Relaxed structures: R-3 NaBiO3(0001) on P63/mmc GaS(0001)

3 cells of NaBiO3(0001) on 7 of GaS(0001), with [1-100] along [5-4-10]; the film is strained by −2.0% and −2.0% in the plane and +1.5% along its normal. The learned potential PET-MAD placed the film on the substrate, for up to three pairs of terminations. DFT then relaxed up to 6 Å on each side of the interface, with the rest of the substrate held and the rest of the film rigid, and the same atoms of each slab alone.

The interface (24 Bi, 42 Ga, 24 Na, 72 O and 42 S atoms), relaxed in r2SCAN+rVV10:
204
Lattice="-1.7892 9.2969 0 -7.1568 -6.198 0 0 0 56" pbc="T T F"
S -7.157 -4.129 6.715
S -5.368 -1.03 6.715
S -1.789 -1.03 6.715
S -7.157 2.069 6.715
S -3.578 2.069 6.715
S -5.367 5.168 6.715
S -1.789 5.168 6.715
Ga -7.157 -2.063 7.796
Ga -3.579 -2.063 7.796
Ga -5.368 1.036 7.796
Ga -1.789 1.036 7.796
Ga -7.157 4.135 7.796
Ga -3.579 4.135 7.796
Ga -1.789 7.234 7.796
Ga -7.155 -2.067 10.241
Ga -3.576 -2.066 10.241
Ga -5.366 1.032 10.241
Ga -1.787 1.032 10.241
Ga -7.155 4.131 10.241
Ga -3.576 4.131 10.241
Ga -1.787 7.23 10.241
S -7.157 -4.132 11.318
S -5.368 -1.033 11.318
S -1.789 -1.033 11.318
S -7.157 2.066 11.318
S -3.578 2.066 11.318
S -5.368 5.165 11.318
S -1.789 5.165 11.318
S -7.157 -2.066 14.469
S -3.578 -2.066 14.469
S -5.368 1.033 14.469
S -1.789 1.033 14.469
S -7.157 4.132 14.469
S -3.578 4.132 14.469
S -1.789 7.231 14.469
Ga -7.157 -4.132 15.542
Ga -5.368 -1.033 15.542
Ga -1.789 -1.033 15.542
Ga -7.157 2.066 15.542
Ga -3.578 2.066 15.542
Ga -5.368 5.165 15.542
Ga -1.789 5.165 15.542
Ga -7.157 -4.132 17.98
Ga -5.368 -1.033 17.98
Ga -1.789 -1.033 17.98
Ga -7.157 2.066 17.98
Ga -3.578 2.066 17.98
Ga -5.368 5.165 17.98
Ga -1.789 5.165 17.98
S -7.157 -2.066 19.053
S -3.578 -2.066 19.053
S -5.368 1.033 19.053
S -1.789 1.033 19.053
S -7.157 4.132 19.053
S -3.578 4.132 19.053
S -1.789 7.231 19.053
S -7.157 -4.132 22.204
S -5.368 -1.033 22.204
S -1.789 -1.033 22.204
S -7.157 2.066 22.204
S -3.578 2.066 22.204
S -5.368 5.165 22.204
S -1.789 5.165 22.204
Ga -7.157 -2.063 23.276
Ga -3.576 -2.065 23.283
Ga -5.369 1.035 23.269
Ga -1.792 1.029 23.277
Ga -7.152 4.13 23.273
Ga -3.58 4.13 23.274
Ga -1.79 7.234 23.282
Ga -3.556 -2.069 25.724
Ga -7.155 -2.05 25.717
Ga -5.37 1.045 25.699
Ga -1.815 1.009 25.713
Ga -7.133 4.112 25.708
Ga -3.588 4.124 25.708
Ga -1.792 7.253 25.722
S -7.157 -4.138 26.733
S -5.36 -1.028 26.775
S -1.787 -1.034 26.822
S -7.152 2.062 26.807
S -3.58 2.061 26.797
S -5.363 5.163 26.798
S -1.796 5.171 26.773
Na -6.754 -4.831 29.437
Na -4.944 0.351 29.366
Na -3.18 5.515 29.365
O -6.103 -2.849 30.123
O -3.569 -1.208 30.114
O -6.977 -0.084 30.119
O -1.645 0.944 30.105
O -1.791 3.971 30.123
O -2.52 7.485 30.112
O -4.338 2.316 30.155
O -7.14 2.949 30.152
O -5.18 5.073 30.168
Bi -4.363 -2.753 31.246
Bi -7.936 1.376 31.235
Bi -2.578 2.411 31.238
Bi -7.346 -1.721 31.404
Bi -1.977 -0.69 31.401
Bi -5.555 3.445 31.457
O -2.752 -2.272 32.53
O -5.582 -1.59 32.525
O -2.963 0.776 32.524
O -0.955 2.877 32.514
O -1.184 5.942 32.518
O -2 8.737 32.515
O -6.34 1.846 32.55
O -3.779 3.561 32.554
O -6.552 4.921 32.552
Na -6.755 -4.823 33.62
Na -4.953 0.342 33.617
Na -3.17 5.516 33.617
Na -4.366 -2.753 34.419
Na -7.941 1.378 34.413
Na -2.574 2.412 34.415
O -6.353 -3.24 35.467
O -3.792 -0.787 35.468
O -6.525 -0.1 35.467
O -1.157 0.933 35.467
O -4.564 1.925 35.467
O -7.37 3.344 35.468
O -2.003 4.378 35.468
O -4.736 5.065 35.467
O -2.775 7.09 35.467
Bi -7.346 -1.72 36.477
Bi -1.978 -0.687 36.477
Bi -5.557 3.445 36.477
Bi -6.749 -4.819 36.858
Bi -4.96 0.346 36.858
Bi -3.171 5.511 36.858
O -5.78 -1.275 37.867
O -0.412 -0.242 37.867
O -3.146 0.448 37.866
O -5.954 1.866 37.869
O -0.586 2.899 37.869
O -3.991 3.89 37.867
O -6.724 4.58 37.866
O -1.357 5.613 37.866
O -4.165 7.031 37.869
Na -4.363 -2.753 38.92
Na -7.942 1.379 38.92
Na -2.574 2.412 38.92
Na -7.346 -1.72 39.703
Na -1.978 -0.687 39.703
Na -5.557 3.445 39.703
O -5.928 -3.199 40.754
O -3.968 -1.173 40.754
O -6.774 0.245 40.755
O -1.406 1.278 40.755
O -4.139 1.966 40.754
O -7.546 2.958 40.754
O -2.178 3.991 40.754
O -4.985 5.41 40.755
O -2.35 7.131 40.754
Bi -6.749 -4.819 41.764
Bi -4.96 0.346 41.764
Bi -3.171 5.511 41.764
Bi -4.364 -2.753 42.145
Bi -7.942 1.379 42.145
Bi -2.574 2.412 42.145
O -5.183 -4.374 43.154
O -5.357 -1.233 43.156
O -3.394 0.791 43.154
O -6.128 1.481 43.153
O -0.76 2.514 43.153
O -3.568 3.932 43.156
O -1.605 5.956 43.154
O -4.338 6.646 43.153
O -1.779 9.097 43.156
Na -7.345 -1.72 44.207
Na -1.978 -0.687 44.207
Na -5.556 3.445 44.207
Na -6.748 -4.818 44.998
Na -4.959 0.347 44.998
Na -3.17 5.512 44.998
O -6.134 -2.871 46.074
O -3.582 -1.162 46.074
O -6.957 -0.095 46.074
O -1.589 0.938 46.074
O -4.345 2.294 46.074
O -7.16 2.97 46.074
O -1.792 4.003 46.074
O -5.168 5.07 46.074
O -2.556 7.459 46.074
Bi -4.365 -2.753 47.189
Bi -7.944 1.379 47.189
Bi -2.576 2.412 47.189
Bi -7.347 -1.72 47.368
Bi -1.98 -0.687 47.368
Bi -5.558 3.444 47.368
O -2.758 -2.262 48.474
O -5.595 -1.609 48.474
O -2.951 0.773 48.475
O -6.336 1.87 48.474
O -0.969 2.903 48.474
O -3.806 3.556 48.474
O -6.53 4.905 48.475
O -1.162 5.938 48.475
O -2.017 8.721 48.474
Na -6.748 -4.82 49.303
Na -4.959 0.345 49.303
Na -3.17 5.51 49.303

The strained slab of R-3 NaBiO3(0001) alone (24 Bi, 24 Na and 72 O atoms), relaxed in r2SCAN+rVV10:
120
Lattice="-1.7892 9.2969 0 -7.1568 -6.198 0 0 0 33.6" pbc="T T F"
Na -6.749 -4.818 6.819
Na -4.96 0.347 6.819
Na -3.17 5.512 6.819
O -6.114 -2.861 7.63
O -3.582 -1.181 7.63
O -6.971 -0.081 7.63
O -1.604 0.952 7.63
O -4.325 2.304 7.63
O -7.16 2.951 7.63
O -1.793 3.984 7.63
O -5.182 5.084 7.63
O -2.536 7.469 7.63
Bi -4.364 -2.752 8.737
Bi -7.942 1.38 8.737
Bi -2.574 2.413 8.737
Bi -7.345 -1.718 8.914
Bi -1.977 -0.685 8.914
Bi -5.556 3.447 8.914
O -2.757 -2.273 10.028
O -5.581 -1.599 10.029
O -2.963 0.783 10.029
O -6.335 1.859 10.028
O -0.968 2.892 10.028
O -3.791 3.566 10.029
O -6.542 4.915 10.029
O -1.174 5.948 10.029
O -2.002 8.731 10.029
Na -6.749 -4.817 11.105
Na -4.96 0.348 11.105
Na -3.171 5.513 11.105
Na -4.363 -2.752 11.908
Na -7.942 1.38 11.908
Na -2.574 2.413 11.908
O -6.352 -3.238 12.952
O -3.791 -0.786 12.954
O -6.524 -0.098 12.953
O -1.156 0.935 12.953
O -4.563 1.927 12.952
O -7.369 3.346 12.954
O -2.002 4.379 12.954
O -4.735 5.067 12.953
O -2.774 7.092 12.952
Bi -7.345 -1.719 13.963
Bi -1.977 -0.686 13.963
Bi -5.556 3.446 13.963
Bi -6.748 -4.817 14.344
Bi -4.959 0.348 14.344
Bi -3.17 5.513 14.344
O -5.779 -1.274 15.352
O -0.411 -0.241 15.352
O -3.145 0.449 15.351
O -5.953 1.868 15.354
O -0.585 2.901 15.354
O -3.99 3.891 15.352
O -6.723 4.581 15.351
O -1.356 5.614 15.351
O -4.164 7.033 15.354
Na -4.362 -2.752 16.405
Na -7.941 1.38 16.405
Na -2.573 2.413 16.405
Na -7.345 -1.718 17.188
Na -1.977 -0.685 17.188
Na -5.556 3.447 17.188
O -5.927 -3.197 18.239
O -3.967 -1.172 18.239
O -6.773 0.247 18.241
O -1.405 1.28 18.241
O -4.138 1.968 18.239
O -7.545 2.96 18.239
O -2.178 3.993 18.239
O -4.984 5.412 18.241
O -2.349 7.133 18.239
Bi -6.749 -4.817 19.25
Bi -4.959 0.347 19.25
Bi -3.17 5.512 19.25
Bi -4.363 -2.751 19.631
Bi -7.941 1.381 19.631
Bi -2.573 2.414 19.631
O -5.182 -4.373 20.639
O -5.356 -1.231 20.641
O -3.393 0.792 20.639
O -6.127 1.482 20.639
O -0.759 2.515 20.639
O -3.567 3.934 20.641
O -1.604 5.957 20.639
O -4.338 6.647 20.639
O -1.778 9.099 20.641
Na -7.344 -1.719 21.692
Na -1.977 -0.686 21.692
Na -5.555 3.446 21.692
Na -6.747 -4.817 22.483
Na -4.958 0.348 22.483
Na -3.169 5.513 22.483
O -6.133 -2.87 23.559
O -3.581 -1.161 23.559
O -6.956 -0.094 23.559
O -1.588 0.939 23.559
O -4.344 2.295 23.559
O -7.159 2.971 23.559
O -1.792 4.004 23.559
O -5.167 5.071 23.559
O -2.555 7.46 23.559
Bi -4.364 -2.752 24.674
Bi -7.943 1.38 24.674
Bi -2.575 2.413 24.674
Bi -7.347 -1.719 24.853
Bi -1.979 -0.686 24.853
Bi -5.557 3.446 24.853
O -2.757 -2.261 25.959
O -5.594 -1.607 25.959
O -2.95 0.774 25.96
O -6.336 1.871 25.959
O -0.968 2.904 25.959
O -3.805 3.557 25.959
O -6.529 4.906 25.96
O -1.161 5.939 25.96
O -2.016 8.722 25.959
Na -6.747 -4.819 26.789
Na -4.958 0.346 26.789
Na -3.169 5.511 26.789
